Relaxed surfaces of Rb3YIrO6 (R-3c)

Miller indices refer to the conventional cell with roughly a = 10.8 Å, c = 11.5 Å. A slab's termination, or an adsorbate's site, needn't be the most stable one. Unless it was free, the lattice is the bulk crystal's, which may come from another functional.

A (11-20) slab (4 Ir, 24 O, 12 Rb and 4 Y atoms), relaxed in r2SCAN:
44
Lattice="7.3571 0 0 -1.3755 9.8103 0 0 0 25.2707" pbc="T T F"
Rb 0.805 0.705 8.118
Rb 2.186 4.2 8.118
O -0.164 5.994 8.39
O 1.779 8.721 8.39
Rb 4.486 7.358 8.523
O 3.199 1.701 9.051
O -0.209 3.204 9.05
O 5.519 0.288 9.235
O 4.829 4.617 9.235
Y 5.174 2.453 9.836
Ir 6.65 4.909 9.883
Y 0.808 7.358 9.911
Ir 2.323 9.806 9.883
O 1.12 5.215 10.568
O 0.495 9.5 10.569
O 6.203 6.606 10.766
O 2.769 8.11 10.767
O 4.237 1.099 11.408
O 6.111 3.806 11.408
Rb 1.495 2.453 11.498
Rb 3.711 5.57 11.916
Rb 5.261 9.145 11.916
Rb 0.032 5.57 13.355
Rb 1.583 9.145 13.355
Rb 5.174 2.453 13.772
O 0.558 1.099 13.863
O 2.433 3.806 13.863
O 2.525 6.606 14.504
O -0.909 8.11 14.504
O 4.799 5.215 14.702
O 4.173 9.501 14.702
Y 1.495 2.453 15.434
Ir 2.971 4.909 15.388
Y 4.486 7.358 15.359
Ir -1.356 9.806 15.388
O 1.841 0.288 16.036
O 1.15 4.617 16.036
O 6.878 1.701 16.22
O 3.47 3.204 16.22
Rb 0.808 7.358 16.748
O 3.515 5.994 16.88
O 5.458 8.722 16.88
Rb 4.483 0.705 17.153
Rb 5.865 4.201 17.153

A (12-32) slab (8 Ir, 48 O, 24 Rb and 8 Y atoms, net moment 4 μB), relaxed in r2SCAN:
88
Lattice="9.9063 0 0 -1.0215 13.0942 0 0 0 28.0076" pbc="T T F"
Y 6.645 3.087 8.085
Rb -0.478 7.253 8.103
O 7.788 5.049 8.161
O 4.911 2.113 8.309
O 8.775 2.527 8.359
Rb 1.649 1.847 8.586
O 0.681 4.718 8.783
Rb 4.028 12.639 9.089
O -0.668 12.121 9.246
O 7.618 8.882 9.255
O 6.61 11.395 9.342
Ir 8.898 4.115 9.462
Ir 8.173 10.537 9.658
O 0.106 9.656 9.914
Rb 2.752 8.508 10.104
O 7.141 3.508 10.172
Rb 6.199 6.324 10.197
O 3.412 5.704 10.612
Rb 8.34 0.777 10.674
O 8.988 5.681 10.662
O 0.033 3.195 10.857
Y 1.242 5.09 10.948
Y 0.674 11.545 10.915
O 2.932 0.384 10.992
Rb 4.495 2.849 11.124
O 2.866 11.014 11.287
O 8.418 11.134 11.481
O 5.674 0.103 11.782
Rb 5.582 10.363 11.927
Rb 8.977 8.113 12.147
O 1.698 6.932 12.21
O 4.457 7.764 12.251
Ir 2.896 12.617 12.431
Ir 3.448 6.088 12.513
O 2.445 4.441 12.759
O 5.188 5.263 12.808
Rb 7.817 4.013 12.921
Rb 1.19 1.804 13.116
O 1.172 12.01 13.097
O 3.973 1.104 13.57
O 8.308 1.101 13.596
Rb 2.311 9.29 13.769
Y 6.142 0.547 13.944
O 3.905 11.734 13.872
Y 5.653 7.095 14.063
O 6.868 9.002 14.136
Rb 8.462 11.446 14.239
O 3.486 6.541 14.412
O 7.822 6.538 14.438
Rb 0.699 5.838 14.892
O -0.305 8.726 14.911
Rb 3.978 3.629 15.086
O 6.607 2.379 15.2
O 9.35 3.201 15.248
Ir 8.347 1.553 15.495
Ir 7.877 8.119 15.577
O 0.19 0.71 15.798
O 6.317 12.972 15.757
Rb 1.796 12.623 15.861
Rb 5.191 10.373 16.081
O 6.12 7.539 16.226
O 2.355 9.602 16.527
O 7.907 9.722 16.721
Rb 7.3 4.793 16.884
O 8.863 7.257 17.015
Y 0.647 2.552 17.059
Y 0.193 9.191 17.092
O 1.856 4.447 17.151
O 2.807 1.961 17.345
Rb 3.455 6.864 17.334
O 8.383 1.938 17.396
Rb 5.596 1.318 17.811
O 4.654 4.134 17.836
Rb 8.021 12.228 17.904
O 0.761 11.08 18.093
Ir 2.601 10.199 18.35
Ir 2.897 3.527 18.545
O 4.163 9.341 18.666
O 1.535 8.615 18.762
O 3.155 11.854 18.752
Rb 6.745 8.097 18.919
O 1.208 2.924 19.225
Rb 0.239 5.795 19.421
O 3.02 5.115 19.648
O 6.884 5.529 19.699
O 4.007 2.592 19.847
Rb 2.366 0.388 19.905
Y 5.15 4.555 19.923

A (01-12) slab (6 Ir, 36 O, 18 Rb and 6 Y atoms), relaxed in r2SCAN with the first 26 atoms held:
66
Lattice="7.3571 0 0 0 10.88 0 0 0 30.0177" pbc="T T F"
O 5.058 0.868 12.257
O 1.379 4.572 12.257
O 0.399 6.971 12.855
O 4.078 9.349 12.855
Rb 0.204 1.965 13.269
Rb 3.883 3.475 13.269
O 2.794 0.663 13.638
O 6.473 4.777 13.638
Ir 4.606 0 13.949
Ir 0.928 5.44 13.949
O 2.74 6.103 14.261
O 6.418 10.217 14.261
Rb 5.329 7.405 14.63
Rb 1.651 8.915 14.63
O 5.134 1.531 15.043
O 1.456 3.909 15.043
O 0.476 6.308 15.641
O 4.154 10.012 15.641
Y 6.101 0 16.402
Rb 2.423 1.509 16.402
Rb 6.101 3.931 16.402
Y 2.423 5.44 16.402
O 4.37 6.308 17.163
O 0.692 10.012 17.163
O 7.069 1.531 17.76
O 3.39 3.909 17.76
O 5.9 5.472 7.327
O 2.225 10.821 7.328
Rb 0.934 7.177 8.224
Rb 4.613 9.136 8.225
O 3.561 6.116 8.72
O 7.239 10.197 8.722
Ir 5.29 5.623 8.951
Ir 1.612 10.686 8.952
O 3.485 0.551 9.422
O 7.163 4.881 9.424
Rb 5.953 1.953 9.617
Rb 2.274 3.482 9.619
O 5.78 7.045 10.188
O 2.101 9.27 10.192
O 1.148 0.773 10.634
O 4.826 4.664 10.638
Y 6.77 5.446 11.49
Y 3.091 10.873 11.49
Rb 3.094 6.949 11.55
Rb 6.771 9.368 11.55
Rb 6.911 7.389 18.273
Rb 3.233 8.931 18.273
O 2.114 6.105 18.547
O 5.793 10.215 18.547
Ir 0.226 0.017 18.856
Ir 3.904 5.423 18.856
O 2.076 0.719 19.185
O 5.755 4.722 19.185
Rb 4.695 1.961 19.467
Rb 1.016 3.48 19.467
O 4.476 6.928 19.957
O 0.798 9.393 19.957
O 7.107 0.891 20.517
O 3.429 4.549 20.517
Y 5.468 5.456 21.228
Y 1.789 10.865 21.229
Rb 2.002 7.173 21.475
Rb 5.68 9.147 21.475
O 6.846 6.569 22.061
O 3.168 9.753 22.062

A (10-11) slab (4 Ir, 24 O, 12 Rb and 4 Y atoms), relaxed in r2SCAN with the first 16 atoms held:
44
Lattice="7.3571 0 0 -0.6878 7.3249 0 0 0 29.4772" pbc="T T F"
O 6.51 0.359 12.191
Ir 5.294 5.814 12.404
O 4.765 3.945 12.616
O -0.251 5.53 13.079
Rb 3.798 1.253 13.214
Y 0.12 0.132 14.225
O 1.087 2.178 14.209
Rb 2.339 4.81 14.225
O 4.842 6.302 14.241
Rb 6.017 3.689 15.236
O 1.379 7.321 15.371
O 3.427 2.475 15.834
Ir 1.615 1.774 16.047
O 7.16 1.073 16.259
O 1.163 3.552 16.722
Rb 3.883 7.184 16.857
Rb 6.677 4.132 8.076
O 2.848 0.735 8.198
O 4.145 3.054 8.738
O 0.543 1.819 8.956
Ir 2.344 2.278 9.006
Rb 5.367 0.554 9.479
O 1.822 4.144 9.489
O 5.735 5.319 10.547
Rb 0.876 6.674 10.502
Y 3.767 4.197 10.587
O 2.803 2.081 10.819
Rb 0.073 3.026 11.649
O 3.489 6.126 11.73
O 2.151 1.37 17.879
Y 3.112 3.414 17.861
O 5.052 4.561 17.914
Rb 0.175 6.075 17.902
Rb 6.786 2.305 18.941
O 2.748 5.301 19.027
O 5.055 6.951 19.479
Ir 4.548 5.032 19.751
O 4.046 3.18 19.944
Rb 3.127 0.486 20.394
O 6.411 4.878 20.434
O 0.638 1.031 21.405
Y 6.019 6.818 21.39
Rb 1.643 3.747 21.488
O 4.021 5.597 21.507

A (10-14) slab (8 Ir, 48 O, 24 Rb and 8 Y atoms), relaxed in r2SCAN:
88
Lattice="10.88 0 0 0 13.1339 0 0 0 26.5173" pbc="T T F"
O 4.616 8.932 7.677
O 4.188 1.943 7.894
O 1.301 6.823 7.961
Rb 2.013 9.275 8.04
Rb 8.579 2.743 8.057
O 9.467 0.354 8.152
O 7.188 9.685 8.294
O 6.03 3.959 8.429
Rb 3.907 6.048 8.703
Ir 5.698 9.061 9.047
Rb 6.948 12.497 9.004
Y 0.135 5.756 9.14
Ir 5.214 2.541 9.164
Y 10.665 12.373 9.255
O 6.497 7.604 10.057
O 4.003 8.584 10.144
O 4.511 0.909 10.155
Rb 1.965 2.387 10.172
O 10.204 3.864 10.207
O 6.859 2.117 10.259
Rb 8.969 8.995 10.275
O 0.649 10.471 10.274
O 1.542 5.243 10.694
O 6.127 10.05 10.738
O 4.767 3.479 10.832
O 9.319 11.841 10.845
Rb 7.336 5.026 10.857
Rb 3.51 11.556 10.915
O 10.041 6.45 10.978
O 0.83 13.034 11.073
Rb 1.559 8.124 11.729
Rb 9.32 1.585 11.795
Ir 10.841 4.823 11.805
Y 5.359 8.279 11.849
Y 5.479 1.666 11.946
Ir 0.05 11.398 11.908
O 0.81 3.259 12.588
O 10.112 9.813 12.674
O 9.293 4.416 12.893
Rb 3.457 4.895 12.857
Rb 7.404 11.449 12.922
O 1.61 10.969 12.961
O 6.045 6.441 13.06
O 4.808 12.982 13.193
O 0.632 5.814 13.324
O 10.275 12.355 13.457
O 7.027 1.246 13.624
Rb 8.915 7.348 13.595
O 3.83 7.827 13.556
Rb 1.983 0.767 13.661
O 6.207 8.983 13.843
O 4.63 2.403 13.93
Y 10.841 3.996 14.571
Ir 5.39 7.398 14.609
Ir 5.479 0.84 14.712
Rb 6.999 4.077 14.723
Y 0.081 10.517 14.669
Rb 3.881 10.672 14.789
O 4.61 5.762 15.444
O 6.279 12.346 15.539
Rb 1.93 7.24 15.602
Rb 8.984 0.636 15.66
O 0.673 2.184 15.685
O 7.001 6.955 15.672
O 3.898 0.419 15.824
O 10.193 8.746 15.779
O 4.791 8.326 16.243
Rb 7.351 9.801 16.242
O 6.116 1.798 16.311
Rb 3.475 3.276 16.346
O 9.461 3.545 16.259
O 0.929 4.753 16.363
O 1.437 10.212 16.373
O 9.822 11.192 16.461
Y 5.655 6.423 17.263
Ir 0.226 3.121 17.353
Y 5.305 13.04 17.378
Rb 9.372 6.299 17.513
Ir 10.622 9.735 17.47
Rb 1.533 12.748 17.815
O 10.29 1.703 18.089
O 9.132 9.111 18.223
O 6.853 5.308 18.366
Rb 7.741 2.919 18.46
Rb 3.427 9.521 18.477
O 1.252 3.72 18.624
O 4.139 11.973 18.557
O 0.824 9.864 18.84

A (21-34) slab (10 Ir, 60 O, 30 Rb and 10 Y atoms, net moment 2.7 μB), relaxed in r2SCAN with the first 41 atoms held:
110
Lattice="7.3571 0 0 1.3755 23.8692 0 0 0 26.8918" pbc="T T F"
Rb 5.174 10.286 11.427
O 6.829 18.891 11.415
Rb 5.946 6.391 11.614
O 7.809 21.324 11.857
O 6.217 1.457 11.992
Rb 8.08 16.39 12.234
O 7.198 3.889 12.433
Rb 1.495 12.494 12.422
O 1.179 7.426 12.486
O 2.462 9.748 12.674
O 3.227 14.974 12.705
Rb 4.402 17.766 12.855
Y 0.808 1.935 13.042
Ir 2.991 7.903 13.042
Y 5.174 13.87 13.042
Ir 7.357 19.837 13.042
O 5.545 20.569 13.031
O 1.812 19.105 13.053
Rb 2.955 21.908 13.229
O 2.755 0.831 13.379
O 3.519 6.057 13.41
O 4.803 8.379 13.598
Rb 4.486 3.311 13.662
O 6.141 11.916 13.651
Rb 6.634 23.284 13.85
O 7.121 14.348 14.092
O 6.905 18.35 14.228
Rb 7.393 9.415 14.47
O 0.491 0.451 14.722
Rb 0.808 5.519 14.658
O 7.885 20.783 14.669
O 1.775 2.772 14.91
O 2.539 7.998 14.941
Rb 3.714 10.79 15.09
Ir 2.303 0.927 15.278
Y 4.486 6.894 15.278
O 1.124 12.129 15.289
Ir 6.669 12.862 15.278
O 4.857 13.594 15.266
Y 1.495 18.829 15.278
Rb 2.268 14.933 15.465
O 3.433 21.191 7.295
O 6.123 10.639 7.502
Rb 1.537 2.736 8.066
Rb 3.775 7.592 8.133
O 7.66 15.946 8.058
O 3.483 4.873 8.152
O 3.799 23.677 8.389
O 1.691 9.364 8.602
Y 2.176 15.864 8.614
Ir 4.244 21.941 8.628
Y 5.195 3.961 8.675
Ir 7.229 9.997 8.673
Rb 2.991 12.04 8.814
O 4.101 14.702 8.905
Rb 5.69 17.399 9.103
O 4.736 20.057 9.112
O 6.156 2.014 9.171
Rb 6.612 13.672 9.169
O 6.035 22.352 9.193
O 7.112 4.47 9.647
O 6.822 8.539 9.81
Rb 8.581 23.409 9.841
O 7.892 10.907 10.239
O 1.882 14.351 10.219
Rb 2.144 19.525 10.259
O 3.096 16.724 10.421
O 3.844 22.017 10.536
Rb 3.724 0.884 10.695
O 1.134 2.223 10.791
Ir 6.689 2.938 10.818
O 4.851 3.666 10.792
Ir 3.683 14.861 10.803
Y 5.82 20.842 10.834
Rb 2.267 5.054 10.905
Y 1.505 8.901 10.853
O 3.434 7.831 11.093
O 4.219 13.001 11.175
O 5.476 15.356 11.334
O 3.501 17.7 15.471
O 4.192 22.969 15.574
O 4.131 1.398 15.778
Rb 5.117 20.309 15.866
O 5.47 5.016 15.995
O 6.466 7.405 16.275
Rb 6.126 16.303 16.252
O 6.249 11.283 16.545
Rb 6.804 2.393 16.822
O 7.19 13.778 16.923
O 1.293 17.293 16.891
Rb 1.547 22.496 17.015
O 2.507 19.561 17.138
O 1.915 1.036 17.166
Rb 3.058 3.745 17.328
Ir 3.176 17.714 17.33
O 4.136 6.8 17.423
Y 0.857 11.82 17.381
Y 5.303 23.723 17.483
O 0.309 5.23 17.565
Ir 6.051 6.037 17.609
Rb 1.661 7.868 17.665
O 3.496 15.966 17.825
O 6.239 21.883 17.78
O 2.524 10.775 17.931
Rb 4.519 13.36 17.99
O 4.77 18.3 18.019
O 5.733 0.478 18.336
Rb 4.883 9.332 18.316
Rb 7.176 19.519 18.776
O 5.744 6.32 19.296

A (22-43) slab (10 Ir, 60 O, 30 Rb and 10 Y atoms, net moment 2 μB), relaxed in r2SCAN with the first 41 atoms held:
110
Lattice="9.9063 0 0 3.9316 17.8724 0 0 0 26.9819" pbc="T T F"
O 7.806 4.586 11.526
O 3.478 4.599 11.555
O 6.636 0.367 11.665
O 6.853 7.063 11.693
O 9.384 1.161 11.817
Rb 3.994 1.613 11.764
Rb 10.084 13.028 11.764
O 11.295 15.687 11.832
Ir 12.306 17.36 11.825
Rb 10.595 3.82 11.885
Rb 6.779 15.235 11.885
O 3.92 9.785 11.956
O 4.137 16.481 11.984
O 7.296 12.249 12.094
O 2.967 12.262 12.124
Rb 8.437 9.444 12.257
O 9.601 6.646 12.385
Y 5.131 11.65 12.379
Ir 7.863 5.94 12.933
Y 0.689 0.23 13.488
O 6.125 5.234 13.481
Rb 7.29 2.437 13.609
O 6.785 17.491 13.743
O 12.362 17.504 13.773
O 1.9 2.096 13.91
O 5.614 13.272 13.883
Rb 5.131 8.061 13.981
O 6.342 10.72 14.05
Ir 7.352 12.393 14.042
O 8.362 14.066 14.035
Rb 12.879 14.518 13.981
Rb 11.732 10.268 14.103
Rb 9.574 16.725 14.103
O 8.873 4.818 14.174
O 9.091 11.513 14.202
O 2.343 7.281 14.312
O 7.92 7.295 14.341
Rb 3.483 4.476 14.475
O 4.648 1.679 14.603
Y 10.084 6.683 14.597
Ir 2.91 0.973 15.151
O 9.267 16.444 8.012
O 6.129 15.291 8.11
Ir 7.684 15.794 8.747
Y 10.61 10.228 9.137
O 8.659 9.685 9.219
Rb 7.226 12.198 9.197
O 2.837 9.559 9.347
Rb 1.184 0.296 9.443
O 1.758 5.391 9.385
Rb 5.477 8.703 9.48
O 2.46 2.829 9.555
O 4.391 6.117 9.636
O 11.755 12.067 9.551
Rb 7.548 2.287 9.745
Ir 3.316 4.456 9.701
Rb 9.026 6.677 9.66
O 5.102 3.584 9.793
Rb 3.398 14.371 9.852
O 8.785 14.74 9.924
O 12.269 17.244 9.878
Y 10.115 16.607 10.129
O 7.902 17.13 10.123
O 4.669 11.631 10.168
Ir 2.932 10.921 10.706
Y 5.653 5.206 11.206
O 11.078 10.188 11.258
Rb 2.384 7.438 11.363
O 1.161 0.273 15.698
Y 9.563 13.13 15.697
Rb 6.263 15.317 15.884
O 7.405 12.534 15.994
O 11.712 12.514 15.955
Rb 7.889 9.547 16.137
Rb 10.166 3.136 16.195
O 10.575 8.302 16.152
O 3.443 9.094 16.214
O 10.729 14.988 16.171
O 7.338 2.266 16.331
Rb 6.744 5.34 16.306
O 1.4 5.751 16.295
Ir 2.429 7.429 16.277
Rb 4.606 11.77 16.255
O 4.142 6.549 16.38
O 7.814 17.711 16.414
O 2.963 2.321 16.59
Rb 12.34 17.311 16.679
Y 5.135 1.695 16.825
O 3.589 14.597 16.831
Ir 11.74 13.844 17.396
O 6.773 7.632 17.875
Y 4.771 8.283 17.869
O 10.025 13.101 17.929
Rb 11.464 10.399 18.005
Ir 7.526 2.45 18.199
O 5.745 3.331 18.169
O 2.531 7.576 18.22
O 5.799 10.09 18.182
O 6.458 0.794 18.34
Rb 3.246 4.662 18.272
Rb 1.746 0.248 18.404
O 8.369 4.076 18.385
O 9.083 1.525 18.544
Rb 9.435 6.671 18.462
O 2.945 12.708 18.539
Rb 9.203 16.062 18.568
Rb 7.336 12.451 18.781
O 11.832 15.197 18.764
Y 4.072 14.552 18.943
O 6.028 15.079 18.869
